Relaxed surfaces of Ba3Bi5 (Cmcm)

Miller indices refer to the conventional cell with roughly a = 11.2 Å, b = 9.1 Å, c = 11.7 Å. A slab's termination, or an adsorbate's site, needn't be the most stable one. Unless it was free, the lattice is the bulk crystal's, which may come from another functional.

A (132) slab (30 Ba and 50 Bi atoms), relaxed in r2SCAN+rVV10 with the first 30 atoms held:
80
Lattice="14.2291 0 0 -5.3659 16.5849 0 0 0 29.0198" pbc="T T F"
Bi 10.649 1.119 12.206
Ba -0.981 14.888 12.334
Ba 0.051 0.11 12.737
Ba 4.483 8.403 12.737
Bi 4.973 4.723 12.985
Bi 1.625 5.872 12.988
Bi 11.163 7.45 13.074
Bi -3.949 13.298 13.402
Bi 5.588 14.876 13.488
Bi 2.24 16.026 13.491
Ba 12.528 4.053 13.738
Ba 2.731 12.346 13.738
Ba 8.194 5.86 14.142
Bi 1.93 3.044 14.269
Bi 9.096 2.473 14.549
Bi -0.97 11.712 14.47
Bi 6.196 11.141 14.75
Ba -0.068 8.325 14.878
Ba 5.395 1.839 15.281
Ba 9.827 10.132 15.281
Bi 0.52 14.744 15.529
Bi -2.829 15.894 15.532
Bi 12.075 0.887 15.618
Bi 11.192 6.735 15.946
Bi 6.501 8.312 16.032
Bi 3.153 9.462 16.035
Ba 3.643 5.782 16.282
Ba 8.075 14.075 16.282
Ba 3.741 15.882 16.686
Bi -2.523 13.066 16.813
Bi 0.592 3.767 7.921
Bi 5.835 12.918 8.339
Ba 2.057 0.355 8.369
Bi 5.082 2.266 8.378
Ba 6.114 9.048 8.877
Ba 11.993 2.331 9.143
Bi 0.313 16.128 9.315
Bi 7.5 15.351 9.399
Ba 3.479 4.998 9.589
Bi 9.799 7.8 9.587
Bi 2.557 8.236 9.6
Ba -0.658 6.628 10.104
Bi 4.009 11.533 10.288
Ba 3.673 15.092 10.291
Bi 1.016 12.424 10.379
Bi -4.105 14.05 10.432
Bi 0.842 3.168 10.879
Bi 10.312 5.001 10.862
Bi 6.676 6.138 10.934
Bi 3.845 1.628 11.142
Ba 7.407 2.57 11.175
Ba -2.538 10.663 11.267
Bi 1.023 9.709 11.728
Ba 7.255 12.405 11.651
Bi 8.125 8.984 11.952
Bi 0.001 5.201 17.068
Bi 7.102 4.476 17.291
Ba 0.871 1.78 17.369
Ba 10.664 3.522 17.753
Ba 0.719 11.615 17.845
Bi 4.281 12.557 17.878
Bi 1.45 8.047 18.086
Bi 7.284 11.017 18.141
Bi -2.186 9.184 18.158
Bi 12.231 0.135 18.588
Bi 7.109 1.761 18.641
Bi 4.116 2.652 18.731
Ba -0.913 15.678 18.729
Ba 8.784 7.557 18.916
Bi 5.568 5.949 19.419
Bi -1.674 6.385 19.433
Ba 4.647 9.187 19.431
Bi -4.741 15.419 19.621
Bi 2.446 14.642 19.705
Ba 10.361 11.854 19.877
Ba 2.012 5.137 20.142
Bi 3.044 11.919 20.642
Bi 2.291 1.267 20.681
Ba 6.069 13.83 20.651
Bi 7.533 10.418 21.099

A (132) slab (42 Ba and 70 Bi atoms), relaxed in r2SCAN+rVV10 with the first 30 atoms held:
112
Lattice="14.2291 0 0 -5.3659 16.5849 0 0 0 34.1077" pbc="T T F"
Bi 6.196 11.141 14.75
Ba -0.068 8.325 14.878
Ba 5.395 1.839 15.281
Ba 9.827 10.132 15.281
Bi 0.52 14.744 15.529
Bi -2.829 15.894 15.532
Bi 12.075 0.887 15.618
Bi 11.192 6.735 15.946
Bi 6.501 8.312 16.032
Bi 3.153 9.462 16.035
Ba 3.643 5.782 16.282
Ba 8.075 14.075 16.282
Ba 3.741 15.882 16.686
Bi -2.523 13.066 16.813
Bi -0.058 5.149 17.014
Bi 4.643 12.494 17.093
Bi 7.108 4.577 17.294
Ba 0.844 1.761 17.422
Ba 10.739 3.568 17.825
Ba 0.942 11.861 17.825
Bi 1.432 8.181 18.073
Bi -1.916 9.331 18.076
Bi 7.622 10.908 18.162
Bi 12.105 0.171 18.489
Bi 7.413 1.749 18.576
Bi 4.065 2.899 18.579
Ba 8.987 7.511 18.826
Ba -0.81 15.804 18.826
Ba 4.653 9.318 19.23
Bi -1.611 6.502 19.357
Bi 0.536 3.703 7.911
Bi 5.683 12.972 8.26
Ba 2.041 0.333 8.414
Bi 5.114 2.128 8.395
Ba 5.86 9.096 8.752
Ba 11.949 2.314 9.164
Bi 7.39 15.331 9.395
Bi 0.298 16.004 9.432
Ba 3.453 4.883 9.474
Bi 9.727 7.775 9.477
Bi 2.509 8.101 9.708
Ba -0.656 6.557 10.034
Bi 3.886 11.578 10.242
Bi 0.921 12.405 10.335
Bi -4.234 13.945 10.256
Ba 3.662 15.116 10.39
Bi 6.54 6.238 10.847
Bi 0.802 3.095 10.874
Bi 10.316 5.065 10.871
Bi 3.911 1.486 11.179
Ba 7.371 2.61 11.195
Ba -2.593 10.561 11.29
Ba 7.078 12.393 11.567
Bi 7.988 8.898 11.728
Bi 0.965 9.717 11.731
Bi 10.688 1.142 12.247
Ba -1.154 14.698 12.413
Bi 1.785 5.749 12.839
Ba 4.394 8.542 12.782
Ba -5.247 16.583 12.77
Bi 4.771 4.871 12.887
Bi 11.363 7.231 12.994
Bi -4.19 13.137 13.173
Bi 2.138 16.14 13.503
Bi 5.563 14.91 13.603
Ba 2.691 12.393 13.73
Ba 12.672 3.953 13.76
Ba 8.192 5.91 14.019
Bi 1.953 3.036 14.388
Bi 9.023 2.458 14.547
Bi -0.971 11.611 14.56
Bi 5.556 6.032 19.548
Bi -4.439 15.185 19.56
Bi 2.632 14.607 19.72
Ba -3.607 11.733 20.088
Ba 6.141 13.69 20.347
Ba 1.894 5.25 20.378
Bi 13.251 2.733 20.505
Bi 2.447 1.503 20.605
Bi 8.775 4.506 20.934
Bi 7.451 10.412 21.114
Bi -0.186 12.772 21.221
Ba 9.832 1.06 21.338
Ba 0.19 9.101 21.325
Bi 2.8 11.894 21.269
Ba 5.739 2.945 21.695
Bi 8.126 16.501 21.861
Bi 3.62 7.926 22.377
Bi 10.826 8.745 22.379
Ba 11.736 5.25 22.541
Ba 7.178 7.082 22.818
Ba -2.787 15.033 22.913
Bi 0.674 16.157 22.929
Bi 8.498 12.578 23.237
Bi 3.783 14.548 23.234
Bi -1.955 11.405 23.261
Ba 0.923 2.527 23.718
Bi 3.664 5.238 23.773
Bi 8.819 3.698 23.852
Bi 0.699 6.065 23.865
Ba 5.241 11.086 24.073
Bi 2.075 9.542 24.399
Bi 9.087 9.868 24.631
Ba 1.132 12.76 24.633
Bi 4.286 1.639 24.676
Bi 11.424 2.312 24.713
Ba 6.865 15.329 24.944
Ba -1.275 8.547 25.355
Ba 7.91 0.725 25.694
Bi -0.53 15.515 25.713
Bi -1.098 4.671 25.848
Bi 4.049 13.94 26.197
